Relaxed surfaces of Ba2CdN2 (I4/mmm)

Miller indices refer to the conventional cell with roughly a = 4.2 Å, c = 13.7 Å. A slab's termination, or an adsorbate's site, needn't be the most stable one. Unless it was free, the lattice is the bulk crystal's, which may come from another functional.

A (110) slab (10 Ba, 5 Cd and 10 N atoms), relaxed in r2SCAN:
25
Lattice="5.9181 0 0 -2.959 6.8739 0 0 0 27.6361" pbc="T T F"
Ba 2.959 2.291 7.936
Ba 0 4.583 7.936
Cd 0 0 7.955
N 0 2.051 8.078
N 2.959 4.822 8.078
Cd 2.959 0 10.795
N 2.959 2.047 10.785
N 0 4.827 10.785
Ba 0 2.204 10.865
Ba 2.959 4.67 10.865
Cd 0 0 13.818
N 0 2.046 13.818
Ba 2.959 2.223 13.818
Ba 0 4.651 13.818
N 2.959 4.828 13.818
Cd 2.959 0 16.841
Ba 0 2.204 16.772
Ba 2.959 4.67 16.772
N 2.959 2.047 16.851
N 0 4.827 16.851
N 0 2.051 19.558
N 2.959 4.822 19.558
Cd 0 0 19.682
Ba 2.959 2.291 19.701
Ba 0 4.583 19.701

A (211) slab (12 Ba, 6 Cd and 12 N atoms), relaxed in r2SCAN:
30
Lattice="7.4837 0 0 -3.5099 8.674 0 0 0 26.3268" pbc="T T F"
Ba 0.936 3.68 7.901
N 3.161 4.693 8.647
Cd 5.144 5.158 8.604
N -0.366 5.739 8.904
Ba 1.912 6.911 9.295
Ba -1.322 8.46 9.768
N 0.798 2.274 10.196
Cd 6.351 1.567 10.261
N 4.488 0.763 10.489
Ba 3.144 3.264 10.923
Ba -0.301 4.932 11.619
N 2.077 5.969 12.049
Cd 3.999 6.674 12.179
N -1.58 7.444 12.25
Ba 0.782 8.404 12.95
Ba 0.852 1.342 13.377
N 3.213 2.302 14.076
Cd 5.119 3.072 14.148
N -0.443 3.777 14.278
Ba 1.935 4.814 14.708
Ba -1.51 6.482 15.404
N 0.656 0.309 15.838
N 0.835 7.472 16.131
Cd 2.766 8.179 16.066
Ba 2.956 1.286 16.559
Ba -0.278 2.835 17.032
N 2 4.007 17.423
Cd 3.974 4.588 17.722
N -1.527 5.053 17.68
Ba 0.698 6.066 18.426
